Relaxed point defects in IrWO6 (P21/c)

Each is one defect in a periodic cell, named by the atoms that it adds and removes. Nearby atoms may have rearranged, and its site needn't be the most stable one. Unless it was free, the lattice is the bulk crystal's, which may come from another functional.

One O vacancy (Ir8O47W8, net moment 0.4 μB), relaxed in r2SCAN:
63
Lattice="10.4331 0 -0.0022 -5.2172 5.2683 -7.4505 10.4345 0 14.901" pbc="T T T"
O -1.026 3.704 -3.929
O 4.119 3.851 -3.887
Ir 2.581 2.68 -3.717
W 5.432 5.156 -3.676
O 1.528 4.23 -3.497
O 6.897 4.23 -3.399
O 8.162 2.533 -1.873
O 2.849 2.593 -1.869
O -0.299 5.264 -1.852
O 1.067 1.55 -0.154
O 6.296 1.553 -0.199
O 1.504 4.182 -0.204
O 6.722 4.172 -0.244
Ir 5.208 0.019 0.007
Ir 10.416 0.022 0.005
W 7.83 2.639 -0.038
W 2.598 2.651 0.007
O 3.685 1.121 0.209
O 8.888 1.115 0.249
O 4.124 3.755 0.166
O 9.327 3.759 0.198
O 5.489 0.066 1.866
O 10.673 0.057 1.915
O 2.343 2.727 1.878
O 7.521 2.708 1.9
O 5.527 5.255 1.869
O 3.658 1.101 3.53
O 9.344 3.723 3.501
O 4.185 3.712 3.571
W 5.186 0.006 3.733
Ir 13.025 2.663 3.731
Ir 7.713 2.813 3.74
O 6.302 1.596 3.928
O 11.418 1.587 3.908
O 11.958 4.199 3.935
O 6.877 4.381 4.092
O 10.09 0.05 5.558
O 8.128 2.566 5.557
O 13.282 2.583 5.587
O 10.137 5.25 5.592
O 6.733 4.184 7.247
O 11.944 4.188 7.249
O 11.509 1.545 7.291
O 6.302 1.551 7.263
W 7.817 2.654 7.447
Ir 10.426 0.015 7.453
Ir 15.642 0.021 7.46
W 13.032 2.651 7.457
O 9.341 3.753 7.644
O 14.562 3.759 7.626
O 8.91 1.119 7.687
O 14.125 1.129 7.676
O 15.929 0.054 9.315
O 7.542 2.719 9.33
O 12.77 2.744 9.33
O 8.847 1.027 10.885
O 14.13 1.144 10.97
W 10.363 0.05 11.163
W 15.632 0.048 11.185
Ir 7.87 2.597 11.164
O 11.485 1.566 11.344
O 16.734 1.568 11.387
O 10.143 0.023 13.044
